Tetragonal AgInSiS4 from first principles

AgInSiS4 was derived from AgInSiSe4 (I-4; itself a constructed crystal) by replacing Se by S.

r2SCAN: meta-GGA DFT (our DFT code), gave the structure
HSE06: hybrid DFT (our DFT code), at the r2SCAN geometry
PBEsol: plane-wave DFT (our DFT code), relaxed for itself

Computing times, on virtual CPUs of a shared AMD EPYC server
Method | k-points | One run
r2SCAN (our DFT code) | 6×6×6 | 48 s on 1 CPU
PBEsol (our DFT code) | 6×6×6 | 32 s on 1 CPU
mBEEF (VASP) | 6×6×6 | not given
HSE06 (our DFT code) | 3×3×3 | 34 s on 1 CPU
DD-r2SCANH (our DFT code) | 3×3×3 | 42 s on 1 CPU
One run is the wall time to compute the 7-atom cell from scratch, at fixed geometry with those k-points, plus any analysis of its bands, orbitals and charges, which differs between methods. One run of DD-r2SCANH (our DFT code) leaves out the run for its permittivity.

The formation energy's elemental references include the S8 molecule. For the thermal conductivity, force constants were fitted to randomly displaced supercells, with k-meshes of their own, for the phonons' Boltzmann equation with three-phonon, four-phonon and isotope scattering. The crystal is perfect, ordered and at its 0 K volume, and conduction and scattering by electrons are left out. With r2SCAN or PBEsol, half of about 90 measured crystals came within a fifth and nine in ten within a factor of 2, not counting the softest and most anharmonic, for which no value is given. A learned potential lacks long-range dipole forces, and is typically 10 to 25% from DFT.

Property | r2SCAN | HSE06 | PBEsol
Band gap (eV) | 2.16 | 2.84 | 1.65
Formation energy (eV/atom) | −0.678 | n/a | −0.551
Volume per atom (Å³) | 22.78 | n/a | 21.80
Mean lattice thermal conductivity at 300 K (W/(m K)) | 2.27 | n/a | 3.20
Mean static permittivity | n/a | n/a | 9.8
Bulk modulus (GPa) | n/a | n/a | 36

In r2SCAN the gap is indirect; the valence edge is mainly S p and Ag d.

At 0 K, r2SCAN finds no imaginary vibration at the zone centre.

The crystal is tetragonal (I-4). Its primitive cell in POSCAR format:
AgInSiS4
1.0
-2.787 2.787 5.1314
2.787 -2.787 5.1314
2.787 2.787 -5.1314
Si S Ag In
1 4 1 1
Direct
0.5 0.5 0
0.4244 0.8587 0.0352
0.1413 0.1766 0.5657
0.8234 0.3892 0.9648
0.6108 0.5756 0.4343
0 0 0
0.25 0.75 0.5